Relaxed surfaces of Sr3SiO5 (P4/ncc)

Miller indices refer to the conventional cell with roughly a = 6.9 Å, c = 10.7 Å. A slab's termination, or an adsorbate's site, needn't be the most stable one. Unless it was free, the lattice is the bulk crystal's, which may come from another functional.

A (201) slab (80 O, 16 Si and 48 Sr atoms), relaxed in r2SCAN+rVV10 with the first 68 atoms held:
144
Lattice="6.8827 0 0 0 22.6339 0 0 0 30.5181" pbc="T T F"
O 4.427 7.032 12.301
Sr 0.448 10.881 12.374
O 2.788 12.666 12.378
Sr 6.435 22.198 12.374
O 2.788 18.248 12.618
O 4.427 1.248 12.695
O 5.162 16.144 12.717
O 1.721 5.346 12.883
O 0.986 20.243 12.906
O 6.229 3.243 12.983
O 6.229 8.825 13.222
Sr 3.889 10.609 13.227
Sr 2.994 21.926 13.227
O 0.986 14.459 13.299
Sr 1.721 7.717 13.64
Si 5.162 7.654 13.62
Sr 5.162 18.909 13.6
Si 1.721 18.971 13.62
O 5.897 12.167 13.94
Sr 3.889 4.7 14.013
Sr 2.994 16.017 14.013
O 0.654 17.801 14.018
O 0.654 0.749 14.257
O 5.897 6.383 14.334
O 5.162 21.279 14.357
O 2.455 2.744 14.545
O 1.721 10.481 14.522
O 4.095 8.378 14.622
Sr 0.448 4.427 14.866
O 4.095 13.96 14.861
Sr 6.435 15.744 14.866
O 2.455 19.594 14.939
Sr 5.162 1.41 15.239
Si 1.721 1.473 15.259
Si 5.162 12.79 15.259
Sr 1.721 12.852 15.279
O 4.427 17.302 15.58
O 2.788 0.302 15.657
Sr 6.435 9.835 15.652
Sr 0.448 21.152 15.652
O 2.788 5.884 15.896
O 5.162 3.781 15.996
O 4.427 11.518 15.973
O 0.986 7.879 16.184
O 1.721 15.617 16.161
O 6.229 13.513 16.261
Sr 2.994 9.562 16.505
O 6.229 19.095 16.501
Sr 3.889 20.879 16.505
O 0.986 2.095 16.578
Sr 5.162 6.545 16.878
Si 1.721 6.608 16.898
Si 5.162 17.925 16.898
Sr 1.721 17.987 16.918
O 5.897 22.437 17.219
Sr 2.994 3.653 17.291
O 0.654 5.437 17.296
Sr 3.889 14.97 17.291
O 0.654 11.019 17.535
O 5.162 8.916 17.635
O 5.897 16.653 17.612
O 2.455 13.014 17.823
O 1.721 20.752 17.801
O 4.095 18.648 17.901
O 4.095 1.597 18.14
Sr 6.435 3.381 18.145
Sr 0.448 14.698 18.145
O 2.455 7.23 18.217
O 0.305 3.058 7.988
O 2.567 4.705 8.146
Sr 0.607 6.253 8.408
Si 1.676 3.487 8.763
Sr 4.902 3.657 8.809
O 2.632 2.165 9.016
Sr 0.495 0.729 9.169
O 3.765 20.388 9.267
O 5.458 5.862 9.423
O 3.054 8.317 9.444
O 0.802 9.874 9.809
O 6.233 21.299 9.811
O 1.689 17.71 9.878
Sr 3.823 0.227 10.039
Sr 2.754 11.544 10.092
O 1.175 4.152 10.195
Sr 1.516 19.9 10.27
Si 5.028 20.234 10.277
Si 1.787 8.711 10.368
Sr 5.317 8.738 10.389
O 5.812 1.859 10.598
Sr 3.105 5.849 10.63
O 0.908 7.341 10.608
Sr 3.748 17.111 10.607
O 5.639 18.782 10.7
O 4.834 11.017 11.043
O 0.63 13.16 11.014
O 1.741 0.229 11.147
O 2.635 15.058 11.357
O 4.134 3.699 11.508
Sr 0.42 16.803 11.52
Sr 6.524 5.462 11.633
O 4.447 20.94 11.651
O 2.335 9.332 11.791
Si 5.165 2.511 11.965
Si 1.734 13.861 11.976
Sr 1.786 2.631 12.053
Sr 5.159 13.727 12.097
Sr 1.724 0.535 18.422
Si 5.149 0.401 18.542
Sr 5.096 11.631 18.465
Si 1.717 11.751 18.553
O 4.548 4.93 18.727
Sr 0.359 8.8 18.885
O 2.436 15.956 18.867
O 2.749 10.563 19.01
Sr 6.463 20.093 18.998
O 4.248 21.838 19.161
O 5.142 14.033 19.371
O 6.253 1.102 19.504
O 2.048 3.246 19.475
O 1.244 18.114 19.818
O 5.975 6.921 19.91
Sr 3.778 8.413 19.889
O 1.071 12.403 19.92
Sr 3.135 19.785 19.911
Sr 1.566 5.524 20.129
Si 5.096 5.551 20.15
Si 1.854 16.662 20.241
Sr 5.367 16.996 20.248
O 5.707 10.11 20.323
Sr 4.128 2.718 20.426
Sr 3.06 14.035 20.48
O 5.194 19.186 20.64
O 6.08 4.389 20.709
O 0.65 15.597 20.707
O 3.828 5.945 21.074
O 1.425 8.4 21.095
Sr 6.388 13.533 21.349
O 3.117 16.508 21.251
O 4.251 12.097 21.502
Sr 1.98 10.605 21.709
Si 5.206 10.775 21.755
Sr 6.276 8.009 22.111
O 4.316 9.557 22.372
O 6.578 11.204 22.53
